Relaxed structures from a DFT study of WOCl4 adsorbed on Si(111), with one H on each top Si atom

They can include metastable forms and reference structures, such as a clean host or a free molecule. Learned potentials proposed many of the starting structures, and made any amorphous part.

A slab (Cl4H18OSi54W), relaxed in r2SCAN+rVV10 with the first 27 atoms held:
78
Lattice="11.531 0 0 -5.7655 9.9862 0 0 0 31" pbc="T T F"
H 1.922 1.11 5
H 5.766 1.11 5
H 9.609 1.11 5
H 0 4.438 5
H 3.844 4.438 5
H 7.687 4.438 5
H -1.922 7.767 5
H 1.922 7.767 5
H 5.766 7.767 5
Si 1.922 1.11 6.496
Si 5.766 1.11 6.496
Si 9.609 1.11 6.496
Si 0 4.438 6.496
Si 3.844 4.438 6.496
Si 7.687 4.438 6.496
Si -1.922 7.767 6.496
Si 1.922 7.767 6.496
Si 5.766 7.767 6.496
Si 0 0 7.28
Si 3.844 0 7.28
Si 7.687 0 7.28
Si -1.922 3.329 7.28
Si 1.922 3.329 7.28
Si 5.766 3.329 7.28
Si -3.844 6.657 7.28
Si 0 6.657 7.28
Si 3.844 6.657 7.28
Si 0 0.002 9.627
Si 3.845 0.001 9.625
Si 7.69 0.002 9.625
Si -1.922 3.329 9.633
Si 1.922 3.326 9.629
Si 5.768 3.329 9.632
Si -3.843 6.656 9.631
Si 0.001 6.651 9.627
Si 3.846 6.653 9.629
Si 0 2.22 10.422
Si 3.845 2.22 10.418
Si 7.688 2.22 10.426
Si -1.922 5.548 10.428
Si 1.923 5.545 10.419
Si 5.767 5.548 10.428
Si -3.843 8.879 10.409
Si 0.003 8.873 10.397
Si 3.844 8.874 10.406
Si 0.008 8.87 12.737
Si -0.001 2.219 12.776
Si 3.846 2.217 12.77
Si 7.688 2.209 12.783
Si 1.925 5.543 12.771
Si -1.914 5.554 12.786
Si 5.762 5.553 12.786
Si -3.841 8.883 12.755
Si 3.844 8.871 12.75
Si 1.923 1.11 13.531
Si 5.761 1.09 13.519
Si 9.613 1.094 13.53
Si 0.005 4.437 13.546
Si 3.844 4.433 13.545
Si 7.689 4.437 13.523
Si -1.916 7.786 13.516
Si 1.924 7.765 13.522
Si 5.769 7.781 13.526
H 5.747 1.033 15.008
H 1.926 1.1 15.026
H 9.616 1.052 15.021
H 0.016 4.442 15.04
H 3.835 4.426 15.039
H 7.687 4.437 15.027
H -1.897 7.841 15.006
H 1.917 7.78 15.017
H 5.767 7.823 15.017
Cl 6.242 2.721 17.208
Cl 9.398 2.995 17.186
Cl 5.968 5.862 17.185
Cl -2.403 6.143 17.197
W 7.686 4.433 17.703
O 7.688 4.437 19.375

A slab (Cl4H18OSi54W), relaxed in r2SCAN+rVV10 with the first 27 atoms held:
78
Lattice="11.531 0 0 -5.7655 9.9862 0 0 0 31" pbc="T T F"
H 1.922 1.11 5
H 5.766 1.11 5
H 9.609 1.11 5
H 0 4.438 5
H 3.844 4.438 5
H 7.687 4.438 5
H -1.922 7.767 5
H 1.922 7.767 5
H 5.766 7.767 5
Si 1.922 1.11 6.496
Si 5.766 1.11 6.496
Si 9.609 1.11 6.496
Si 0 4.438 6.496
Si 3.844 4.438 6.496
Si 7.687 4.438 6.496
Si -1.922 7.767 6.496
Si 1.922 7.767 6.496
Si 5.766 7.767 6.496
Si 0 0 7.28
Si 3.844 0 7.28
Si 7.687 0 7.28
Si -1.922 3.329 7.28
Si 1.922 3.329 7.28
Si 5.766 3.329 7.28
Si -3.844 6.657 7.28
Si 0 6.657 7.28
Si 3.844 6.657 7.28
Si -1.92 3.328 9.629
Si 1.923 3.328 9.629
Si 5.767 3.331 9.631
Si 0.001 6.657 9.627
Si 3.848 6.654 9.631
Si 7.686 6.655 9.631
Si -5.764 9.985 9.629
Si -1.92 9.985 9.627
Si 1.922 9.984 9.626
Si 0 2.219 10.419
Si 3.845 2.218 10.415
Si 7.687 2.217 10.414
Si -1.921 5.549 10.416
Si 1.922 5.549 10.415
Si 5.767 5.548 10.438
Si -3.842 8.876 10.416
Si 0 8.876 10.417
Si 3.842 8.876 10.414
Si 0.002 2.217 12.77
Si 3.846 2.216 12.764
Si 7.689 2.215 12.762
Si -1.918 5.548 12.765
Si 1.922 5.547 12.764
Si 5.768 5.546 12.8
Si -3.84 8.875 12.765
Si 0.001 8.874 12.768
Si 3.844 8.876 12.762
Si 1.925 1.107 13.53
Si 5.768 1.108 13.53
Si 9.609 1.107 13.529
Si 0.002 4.438 13.53
Si 3.835 4.431 13.533
Si 7.7 4.429 13.533
Si -1.921 7.765 13.535
Si 1.923 7.766 13.53
Si 5.766 7.779 13.532
H 1.928 1.106 15.025
H 5.768 1.105 15.025
H 9.606 1.105 15.024
H 0.002 4.441 15.025
H 3.794 4.407 15.024
H 7.744 4.396 15.022
H -1.917 7.768 15.029
H 1.921 7.769 15.025
H 5.759 7.835 15.021
O 7.266 6.416 16.674
Cl 5.724 3.711 17.128
Cl 4.151 6.435 17.128
W 6.241 5.827 17.862
Cl 7.647 4.818 19.359
Cl 6.074 7.551 19.357

A slab (Cl4H18OSi54W), relaxed in r2SCAN+rVV10 with the first 27 atoms held:
78
Lattice="11.531 0 0 -5.7655 9.9862 0 0 0 31" pbc="T T F"
H 1.922 1.11 5
H 5.766 1.11 5
H 9.609 1.11 5
H 0 4.438 5
H 3.844 4.438 5
H 7.687 4.438 5
H -1.922 7.767 5
H 1.922 7.767 5
H 5.766 7.767 5
Si 1.922 1.11 6.496
Si 5.766 1.11 6.496
Si 9.609 1.11 6.496
Si 0 4.438 6.496
Si 3.844 4.438 6.496
Si 7.687 4.438 6.496
Si -1.922 7.767 6.496
Si 1.922 7.767 6.496
Si 5.766 7.767 6.496
Si 0 0 7.28
Si 3.844 0 7.28
Si 7.687 0 7.28
Si -1.922 3.329 7.28
Si 1.922 3.329 7.28
Si 5.766 3.329 7.28
Si -3.844 6.657 7.28
Si 0 6.657 7.28
Si 3.844 6.657 7.28
Si 3.845 -0.001 9.623
Si -1.921 3.328 9.629
Si 1.922 3.329 9.629
Si 5.768 3.329 9.629
Si -3.843 6.655 9.629
Si 0.002 6.655 9.629
Si 3.845 6.657 9.632
Si 1.925 9.985 9.629
Si 5.765 9.985 9.629
Si 0 2.218 10.419
Si 3.844 2.218 10.412
Si 7.688 2.218 10.419
Si -1.922 5.547 10.419
Si 1.922 5.547 10.424
Si 5.766 5.547 10.424
Si -3.842 8.877 10.411
Si -0.001 8.877 10.411
Si 3.844 8.876 10.426
Si 0 2.217 12.77
Si 3.845 2.215 12.759
Si 7.69 2.217 12.77
Si -1.921 5.546 12.771
Si 1.923 5.546 12.777
Si 5.767 5.546 12.777
Si -3.84 8.876 12.757
Si -0.002 8.876 12.757
Si 3.845 8.875 12.781
Si 1.924 1.107 13.527
Si 5.765 1.107 13.527
Si 9.61 1.109 13.54
Si 0 4.436 13.536
Si 3.845 4.429 13.53
Si 7.689 4.436 13.536
Si -1.921 7.768 13.527
Si 1.914 7.769 13.528
Si 5.775 7.77 13.529
H 1.929 1.104 15.023
H 5.76 1.103 15.022
H 9.61 1.118 15.034
H -0.007 4.431 15.031
H 3.844 4.395 15.022
H 7.694 4.432 15.031
H -1.921 7.774 15.022
H 1.874 7.785 15.018
H 5.814 7.786 15.019
O 3.828 8.411 16.698
Cl 2.257 5.717 17.151
Cl 5.402 5.732 17.177
W 3.816 7.234 17.891
Cl 2.22 7.957 19.363
Cl 5.373 7.957 19.404
